Relaxed crystal structures

Cs2RbMg3F9 (R-3m), relaxed in r2SCAN+rVV10:
{"group": "R-3m", "cell": {"a": 6.028, "c": 21.941}, "sites": [["Cs", "6c", 0, 0, 0.2123], ["Rb", "3a", 0, 0, 0], ["Mg", "3b", 0, 0, 0.5], ["Mg", "6c", 0, 0, 0.3773], ["F", "9e", 0.5, 0, 0], ["F", "18h", 0.1426, 0.8574, 0.5599]]}

RbMgF3 (Cmcm), relaxed in r2SCAN+rVV10:
{"group": "Cmcm", "cell": {"a": 3.92, "b": 18.068, "c": 4.066}, "sites": [["Rb", "4c", 0, 0.3277, 0.25], ["Mg", "4c", 0, 0.0621, 0.25], ["F", "4c", 0, 0.9499, 0.25], ["F", "4c", 0, 0.5668, 0.25], ["F", "4c", 0, 0.1716, 0.25]]}

CsKMg2F6 (Cmcm), relaxed in r2SCAN+rVV10:
{"group": "Cmcm", "cell": {"a": 3.977, "b": 35.038, "c": 4.054}, "sites": [["Cs", "4c", 0, 0.2913, 0.25], ["K", "4c", 0, 0.4133, 0.25], ["Mg", "4c", 0, 0.0318, 0.25], ["Mg", "4c", 0, 0.1436, 0.25], ["F", "4c", 0, 0.9741, 0.25], ["F", "4c", 0, 0.5351, 0.25], ["F", "4c", 0, 0.0875, 0.25], ["F", "4c", 0, 0.6434, 0.25], ["F", "4c", 0, 0.8569, 0.25], ["F", "4c", 0, 0.2004, 0.25]]}

CsK2Mg3F9 (Cmcm), relaxed in r2SCAN+rVV10:
{"group": "Cmcm", "cell": {"a": 3.974, "b": 50.926, "c": 4.021}, "sites": [["Cs", "4c", 0, 0.2784, 0.25], ["K", "4c", 0, 0.4401, 0.25], ["K", "4c", 0, 0.3622, 0.25], ["Mg", "4c", 0, 0.022, 0.25], ["Mg", "4c", 0, 0.0991, 0.25], ["Mg", "4c", 0, 0.1766, 0.25], ["F", "4c", 0, 0.9822, 0.25], ["F", "4c", 0, 0.5243, 0.25], ["F", "4c", 0, 0.0604, 0.25], ["F", "4c", 0, 0.5991, 0.25], ["F", "4c", 0, 0.9011, 0.25], ["F", "4c", 0, 0.1378, 0.25], ["F", "4c", 0, 0.6764, 0.25], ["F", "4c", 0, 0.8236, 0.25], ["F", "4c", 0, 0.2157, 0.25]]}

CsK3Mg4F12 (Cmcm), relaxed in r2SCAN+rVV10:
{"group": "Cmcm", "cell": {"a": 3.971, "b": 66.822, "c": 4.005}, "sites": [["Cs", "4c", 0, 0.2717, 0.25], ["K", "4c", 0, 0.4543, 0.25], ["K", "4c", 0, 0.3949, 0.25], ["K", "4c", 0, 0.3357, 0.25], ["Mg", "4c", 0, 0.0168, 0.25], ["Mg", "4c", 0, 0.0756, 0.25], ["Mg", "4c", 0, 0.1347, 0.25], ["Mg", "4c", 0, 0.1938, 0.25], ["F", "4c", 0, 0.9864, 0.25], ["F", "4c", 0, 0.5186, 0.25], ["F", "4c", 0, 0.0461, 0.25], ["F", "4c", 0, 0.5757, 0.25], ["F", "4c", 0, 0.9245, 0.25], ["F", "4c", 0, 0.1052, 0.25], ["F", "4c", 0, 0.6347, 0.25], ["F", "4c", 0, 0.8653, 0.25], ["F", "4c", 0, 0.1643, 0.25], ["F", "4c", 0, 0.6937, 0.25], ["F", "4c", 0, 0.8063, 0.25], ["F", "4c", 0, 0.2236, 0.25]]}

CsK3Mg4F12 (Cmcm), relaxed in r2SCAN:
{"group": "Cmcm", "cell": {"a": 3.989, "b": 67.325, "c": 4.024}, "sites": [["Cs", "4c", 0, 0.2723, 0.25], ["K", "4c", 0, 0.4544, 0.25], ["K", "4c", 0, 0.3952, 0.25], ["K", "4c", 0, 0.3362, 0.25], ["Mg", "4c", 0, 0.0168, 0.25], ["Mg", "4c", 0, 0.0754, 0.25], ["Mg", "4c", 0, 0.1343, 0.25], ["Mg", "4c", 0, 0.1932, 0.25], ["F", "4c", 0, 0.9866, 0.25], ["F", "4c", 0, 0.5186, 0.25], ["F", "4c", 0, 0.046, 0.25], ["F", "4c", 0, 0.5754, 0.25], ["F", "4c", 0, 0.9247, 0.25], ["F", "4c", 0, 0.1049, 0.25], ["F", "4c", 0, 0.6343, 0.25], ["F", "4c", 0, 0.8657, 0.25], ["F", "4c", 0, 0.1638, 0.25], ["F", "4c", 0, 0.6932, 0.25], ["F", "4c", 0, 0.8068, 0.25], ["F", "4c", 0, 0.223, 0.25]]}

CsK2LiBaMg3F12 (Cmcm), relaxed in r2SCAN+rVV10:
{"group": "Cmcm", "cell": {"a": 4.005, "b": 66.916, "c": 4.022}, "sites": [["Cs", "4c", 0, 0.2716, 0.25], ["Ba", "4c", 0, 0.4595, 0.25], ["K", "4c", 0, 0.3942, 0.25], ["K", "4c", 0, 0.3353, 0.25], ["Li", "4c", 0, 0.0123, 0.25], ["Mg", "4c", 0, 0.0767, 0.25], ["Mg", "4c", 0, 0.1354, 0.25], ["Mg", "4c", 0, 0.1942, 0.25], ["F", "4c", 0, 0.9841, 0.25], ["F", "4c", 0, 0.5181, 0.25], ["F", "4c", 0, 0.0478, 0.25], ["F", "4c", 0, 0.5764, 0.25], ["F", "4c", 0, 0.9237, 0.25], ["F", "4c", 0, 0.106, 0.25], ["F", "4c", 0, 0.6353, 0.25], ["F", "4c", 0, 0.8647, 0.25], ["F", "4c", 0, 0.1648, 0.25], ["F", "4c", 0, 0.6941, 0.25], ["F", "4c", 0, 0.8059, 0.25], ["F", "4c", 0, 0.2239, 0.25]]}

CsK5Mg6F18 (Cmcm), relaxed in r2SCAN+rVV10:
{"group": "Cmcm", "cell": {"a": 3.969, "b": 98.548, "c": 3.991}, "sites": [["Cs", "4c", 0, 0.2647, 0.25], ["K", "4c", 0, 0.4689, 0.25], ["K", "4c", 0, 0.4286, 0.25], ["K", "4c", 0, 0.3885, 0.25], ["K", "4c", 0, 0.3484, 0.25], ["K", "4c", 0, 0.3082, 0.25], ["Mg", "4c", 0, 0.0114, 0.25], ["Mg", "4c", 0, 0.0514, 0.25], ["Mg", "4c", 0, 0.0915, 0.25], ["Mg", "4c", 0, 0.1316, 0.25], ["Mg", "4c", 0, 0.1717, 0.25], ["Mg", "4c", 0, 0.2118, 0.25], ["F", "4c", 0, 0.9908, 0.25], ["F", "4c", 0, 0.5126, 0.25], ["F", "4c", 0, 0.0313, 0.25], ["F", "4c", 0, 0.5514, 0.25], ["F", "4c", 0, 0.9487, 0.25], ["F", "4c", 0, 0.0714, 0.25], ["F", "4c", 0, 0.5915, 0.25], ["F", "4c", 0, 0.9085, 0.25], ["F", "4c", 0, 0.1115, 0.25], ["F", "4c", 0, 0.6316, 0.25], ["F", "4c", 0, 0.8684, 0.25], ["F", "4c", 0, 0.1516, 0.25], ["F", "4c", 0, 0.6717, 0.25], ["F", "4c", 0, 0.8283, 0.25], ["F", "4c", 0, 0.1918, 0.25], ["F", "4c", 0, 0.7118, 0.25], ["F", "4c", 0, 0.7882, 0.25], ["F", "4c", 0, 0.2321, 0.25]]}

CsK5Mg6F18 (P4/mmm), relaxed in r2SCAN+rVV10:
{"group": "P4/mmm", "cell": {"a": 3.998, "c": 24.038}, "sites": [["Cs", "1a", 0, 0, 0], ["K", "2g", 0, 0, 0.1726], ["K", "2g", 0, 0, 0.3361], ["K", "1b", 0, 0, 0.5], ["Mg", "2h", 0.5, 0.5, 0.0895], ["Mg", "2h", 0.5, 0.5, 0.254], ["Mg", "2h", 0.5, 0.5, 0.418], ["F", "1c", 0.5, 0.5, 0], ["F", "2h", 0.5, 0.5, 0.1719], ["F", "2h", 0.5, 0.5, 0.336], ["F", "1d", 0.5, 0.5, 0.5], ["F", "4i", 0, 0.5, 0.0915], ["F", "4i", 0, 0.5, 0.2541], ["F", "4i", 0, 0.5, 0.418]]}

CsK5Mg6F18 (C2/m), relaxed in r2SCAN+rVV10:
{"group": "C2/m", "cell": {"a": 11.314, "b": 7.999, "c": 8.943, "beta": 108.44}, "sites": [["Cs", "2a", 0, 0, 0], ["K", "2b", 0, 0.5, 0], ["K", "4i", 0.3338, 0, 0.3347], ["K", "4i", 0.8336, 0, 0.3347], ["Mg", "4e", 0.25, 0.25, 0], ["Mg", "8j", 0.084, 0.2519, 0.3362], ["F", "4i", 0.2549, 0, -0.0001], ["F", "4i", 0.0852, 0, 0.3427], ["F", "4i", 0.5845, 0, 0.3365], ["F", "8j", 0.1703, 0.2564, 0.1712], ["F", "8j", 0.0846, 0.2568, 0.8288], ["F", "4h", 0, 0.2521, 0.5], ["F", "4f", 0.25, 0.25, 0.5]]}
